Relaxed surfaces of Ag8K8HfSn7Mg8O32 (P1)

Miller indices refer to the conventional cell with roughly a = 12.3 Å, b = 6.3 Å, c = 10.9 Å, alpha = 90.0°, beta = 89.8°, gamma = 90.0°. A slab's termination, or an adsorbate's site, needn't be the most stable one. Unless it was free, the lattice is the bulk crystal's, which may come from another functional.

A (100) slab (8 Ag, 1 Hf, 8 K, 8 Mg, 32 O and 7 Sn atoms), relaxed in r2SCAN+rVV10 with the first 24 atoms held:
64
Lattice="6.3215 0 0 0.0164 10.9274 0 0 0 27.8798" pbc="T T F"
O 0.77 6.868 11.847
O 0.759 1.409 11.893
O 3.985 1.419 11.875
O 2.405 4.148 11.909
O 5.5 4.149 11.882
O 3.99 6.885 11.867
O 2.406 9.597 11.869
O 5.499 9.607 11.88
Ag 0.785 6.89 13.9
Ag 2.372 9.627 13.936
Ag 0.794 1.399 13.971
Ag 3.944 1.416 13.963
Ag 5.526 4.129 13.98
Ag 2.389 4.169 13.999
Ag 3.944 6.917 13.957
Ag 5.538 9.638 13.982
O 0.824 1.367 16.038
O 3.928 1.399 16.012
O 0.791 6.919 16.007
O 2.342 9.619 16.032
O 2.373 4.206 16.099
O 5.531 4.196 16.052
O 3.925 6.908 16.057
O 5.552 9.614 16.057
K 5.592 3.946 7.969
K 3.896 7.146 7.962
K 0.603 10.455 8.039
K 2.513 2.303 8.061
K 0.88 6.789 8.068
O 2.44 5.943 9.726
O 5.462 5.977 9.694
O 0.753 8.642 9.729
O 2.339 0.487 9.762
O 5.46 0.532 9.77
O 0.774 3.199 9.765
O 4.019 3.259 9.779
O 4.017 8.712 9.771
Sn 5.585 2.306 10.844
Sn 3.89 10.531 10.763
Mg 0.853 5.022 10.901
Sn 3.899 5.051 10.852
Mg 2.34 7.803 10.891
Sn 5.581 7.81 10.855
Mg 2.322 2.312 11
Mg 0.837 10.516 10.982
Mg 3.971 3.168 16.957
Mg 3.961 8.77 16.953
Sn 2.407 0.548 17.147
Mg 5.479 0.557 17.107
Mg 0.763 3.195 17.108
Sn 2.362 5.965 17.143
Sn 0.761 8.768 17.147
Hf 5.51 5.908 17.224
O 5.48 2.37 18.137
O 2.325 7.791 18.086
O 5.541 7.802 18.103
O 3.913 10.502 18.124
O 2.345 2.302 18.183
O 0.791 5.124 18.159
O 3.929 5.173 18.225
O 0.833 10.522 18.178
K 0.634 1.401 19.846
K 3.891 3.334 19.867
K 3.903 8.661 19.861

A (100) slab (8 Ag, 1 Hf, 8 K, 8 Mg, 32 O and 7 Sn atoms), relaxed in r2SCAN+rVV10 with the first 24 atoms held:
64
Lattice="6.3215 0 0 0.0164 10.9274 0 0 0 25.859" pbc="T T F"
K 3.962 1.419 11.822
K 5.521 9.665 11.835
K 0.79 1.37 11.873
K 2.355 4.04 11.899
K 5.552 4.095 11.86
K 3.94 6.946 11.903
K 2.361 9.569 11.943
K 0.812 6.825 11.988
O 2.406 0.475 13.829
O 5.48 0.512 13.847
O 0.754 3.208 13.836
O 4.004 3.247 13.849
O 2.422 5.929 13.817
O 5.472 5.98 13.835
O 0.746 8.676 13.815
O 4.011 8.718 13.833
Sn 5.586 2.323 14.929
Sn 3.901 5.05 14.93
Mg 2.335 7.781 14.947
Sn 5.583 7.796 14.916
Sn 3.909 10.53 14.924
Mg 2.326 2.312 14.963
Mg 0.839 5.03 14.956
Mg 0.84 10.517 14.951
O 3.846 1.327 7.927
O 0.791 6.855 7.921
O 2.279 9.595 7.929
O 5.522 4.126 7.975
O 3.902 6.836 7.956
O 0.698 1.367 8.061
O 2.377 4.124 8.107
O 5.494 9.552 8.057
Mg 3.985 3.126 8.73
Mg 5.418 0.463 8.802
Mg 0.756 3.2 8.811
Hf 5.479 5.9 8.758
Mg 3.875 8.688 8.772
Sn 2.319 0.462 8.883
Sn 2.361 5.94 8.914
Sn 0.761 8.683 8.885
O 2.359 2.234 10.036
O 5.531 2.255 9.965
O 2.304 7.734 10.039
O 3.865 10.495 10.037
O 0.775 5.108 10.076
O 3.973 5.155 10.128
O 5.589 7.745 10.065
O 0.841 10.438 10.101
O 0.753 1.418 16.042
O 4.007 1.397 16.035
O 0.758 6.885 16.022
O 4.011 6.862 16.028
O 5.472 4.122 16.06
O 2.409 4.161 16.068
O 2.414 9.628 16.051
O 5.474 9.591 16.053
Ag 2.288 0.512 17.777
Ag 5.613 0.529 17.791
Ag 0.872 3.208 17.781
Ag 3.842 3.158 17.788
Ag 2.292 6.003 17.769
Ag 5.629 6.023 17.782
Ag 3.845 8.631 17.779
Ag 0.875 8.68 17.765

A (101) slab (16 Ag, 2 Hf, 16 K, 16 Mg, 64 O and 14 Sn atoms), relaxed in r2SCAN+rVV10 with the first 60 atoms held:
128
Lattice="6.3215 0 0 0.0257 16.4206 0 0 0 31.9874" pbc="T T F"
O 0.772 16.113 12.523
O 0.796 13.333 12.567
O 4.015 13.329 12.592
Mg 2.361 14.671 12.601
Sn 5.609 14.705 12.593
O 4.036 16.127 12.567
Mg 0.776 6.942 13.234
Mg 4.01 6.949 13.234
O 2.385 5.567 13.346
O 5.556 8.412 13.348
O 5.554 5.598 13.388
O 2.399 8.384 13.387
Ag 0.811 11.808 13.942
K 0.807 3.545 13.952
K 3.978 3.616 13.955
Ag 3.969 11.784 14
Sn 3.909 0.089 14.647
O 2.422 1.487 14.576
O 5.496 1.497 14.616
O 2.432 15.124 14.626
O 5.524 15.121 14.641
Mg 0.84 0.059 14.655
Sn 2.391 8.81 15.343
Hf 5.522 8.799 15.294
O 0.817 10.249 15.358
O 3.95 10.204 15.384
O 3.981 7.448 15.547
O 0.799 7.464 15.501
K 2.371 5.293 15.97
K 5.568 5.359 15.985
Ag 2.398 13.594 16.018
Ag 5.564 13.567 16.055
O 0.771 3.29 16.629
O 0.775 0.498 16.695
O 4.001 0.519 16.69
Mg 2.342 1.853 16.703
Sn 5.603 1.885 16.689
O 4.021 3.307 16.667
O 2.33 9.223 17.392
O 5.611 9.219 17.434
O 2.368 12.018 17.399
O 5.578 11.996 17.411
Sn 0.789 10.686 17.455
Mg 3.992 10.715 17.455
K 0.828 7.07 18.116
Ag 0.837 15.355 18.063
Ag 3.986 15.372 18.071
K 3.956 7.214 18.151
O 5.516 2.32 18.741
Mg 0.856 3.657 18.736
Sn 3.917 3.69 18.733
O 2.439 5.106 18.655
O 5.488 5.126 18.706
O 2.421 2.299 18.758
O 0.866 13.784 19.407
O 3.97 13.825 19.414
O 0.871 10.978 19.488
O 3.908 11.016 19.497
Sn 2.439 12.475 19.505
Mg 5.545 12.513 19.519
K 2.338 13.865 7.422
O 0.81 12.281 8.448
Ag 5.689 6.608 8.54
O 4.046 9.724 8.532
O 4.038 12.384 8.505
O 0.805 9.645 8.622
Sn 5.608 10.977 8.695
Mg 2.392 10.864 8.795
O 5.568 4.586 9.117
O 2.331 1.944 9.23
O 5.591 1.935 9.35
O 2.323 4.678 9.256
Sn 0.801 3.286 9.373
Mg 3.956 3.338 9.391
K 4.002 16.369 9.526
K 0.805 16.207 9.651
Ag 3.966 8.207 9.937
Ag 0.902 8.19 10.044
O 2.439 14.3 10.372
Mg 0.865 12.894 10.534
Sn 3.945 12.941 10.519
O 5.509 14.325 10.526
O 2.446 11.538 10.69
O 5.544 11.557 10.664
O 0.835 6.545 11.243
O 3.953 6.599 11.211
Sn 2.416 5.209 11.271
O 0.823 3.746 11.391
O 3.925 3.79 11.389
Mg 5.525 5.201 11.363
K 2.375 1.625 11.89
K 5.517 1.768 11.943
Ag 2.433 9.972 12.04
Ag 5.551 9.969 12.004
Ag 5.557 0.692 20.044
Ag 2.402 0.683 20.082
K 2.377 8.973 20.087
K 5.531 9.113 20.131
Mg 2.348 5.535 20.737
O 0.77 6.923 20.661
O 3.991 6.93 20.677
O 0.795 4.145 20.769
O 3.996 4.132 20.786
Sn 5.593 5.52 20.799
Mg 0.819 14.131 21.392
Mg 4.006 14.143 21.431
O 2.399 12.802 21.538
O 5.592 15.624 21.522
O 2.407 15.565 21.557
O 5.577 12.87 21.7
Ag 0.79 2.529 22.014
Ag 4.034 2.468 22.021
K 0.838 10.839 22.332
K 3.96 10.922 22.346
Mg 0.805 7.394 22.666
Sn 3.969 7.416 22.691
O 2.431 8.734 22.71
O 5.489 5.999 22.803
O 5.507 8.732 22.813
O 2.412 6.077 22.89
Hf 5.587 16.272 23.333
O 0.886 1.111 23.523
Ag 2.451 4.075 23.536
Sn 2.419 16.102 23.466
O 3.912 1.097 23.583
O 4.059 14.946 23.902
O 0.777 14.993 23.992
K 5.598 13.036 24.427
